Crystal record: La2RhGa4Ge2 (I4/mmm)

This crystal was derived from La2RhAl4Ge2 (I4/mmm; itself a constructed crystal) by replacing Al by Ga.

Our DFT code relaxed the cell in r2SCAN, with our DFT code's soft PAW datasets, plane waves to 500 eV, Gaussian smearing of 0.1 eV. That geometry also served for the hybrid HSE06 (our DFT code). A copy was also relaxed with PBEsol (our DFT code) and the machine-learned potential MACE-MPA-0.

Computing times, on virtual CPUs of a shared AMD EPYC server
Method | k-points | One run
r2SCAN (our DFT code) | 8×8×8 | 84 s on 1 CPU
r2SCAN (VASP) | 8×8×8 | not given
PBEsol (our DFT code) | 8×8×8 | 55 s on 1 CPU
HSE06 (our DFT code) | 8×8×8 | 2.5 min on 16 CPUs
MACE-MPA-0 | n/a | under 1 s on 1 CPU
PBEsol+DMFT (w2dynamics) | 8×8×8 | not given
One run is the wall time to compute the 9-atom cell from scratch, at fixed geometry with those k-points, plus any analysis of its bands, orbitals and charges, which differs between methods. DMFT's k-points and times are for primitive cells, which can have fewer atoms, and one run covers its bands and all the iterations of its loop.

HSE06 tends to make a metal's bands too wide and its moments too large, so a GGA is often nearer to measurement. The density of states is a broadened average over interpolated bands, and can be 20% or more from the value at the Fermi level itself.

data_La2RhGa4Ge2
_symmetry_space_group_name_H-M 'I4/mmm'
_symmetry_Int_Tables_number 139
_cell_length_a 4.369
_cell_length_b 4.369
_cell_length_c 19.996
_cell_angle_alpha 90
_cell_angle_beta 90
_cell_angle_gamma 90
loop_
_atom_site_label
_atom_site_fract_x
_atom_site_fract_y
_atom_site_fract_z
Ga1 0 0.5 0.0654
Ge1 0 0 0.34
Rh1 0 0 0
La1 0 0 0.1778

Property | r2SCAN | HSE06 | PBEsol | MACE-MPA-0
Formation energy (eV/atom) | −0.729 | n/a | −0.707 | −0.693
Volume per atom (Å³) | 21.20 | n/a | 20.59 | 21.79
Bulk modulus (GPa) | n/a | n/a | 84 | 71
Density of states at E_F (states/eV per atom) | 0.42 | 0.31 | 0.45 | n/a
Shear modulus (GPa) | n/a | n/a | 49 | 44
Debye temperature from elasticity (K) | n/a | n/a | 315 | 300
Highest phonon at Γ (cm⁻¹) | n/a | n/a | 238 | 218

It has no band gap in r2SCAN. It has none in HSE06 either. Dynamical mean-field theory (PBEsol+DMFT in w2dynamics; U = 4.5 eV and J = 0.67 eV on Rh d; no 4f states) describes the paramagnet at 600 K. Such results depend on U and J. The paramagnet is a Fermi liquid. It has a mass enhancement of 1.0 and no large unscreened d moment.

At 0 K, PBEsol finds no imaginary vibration at the zone centre.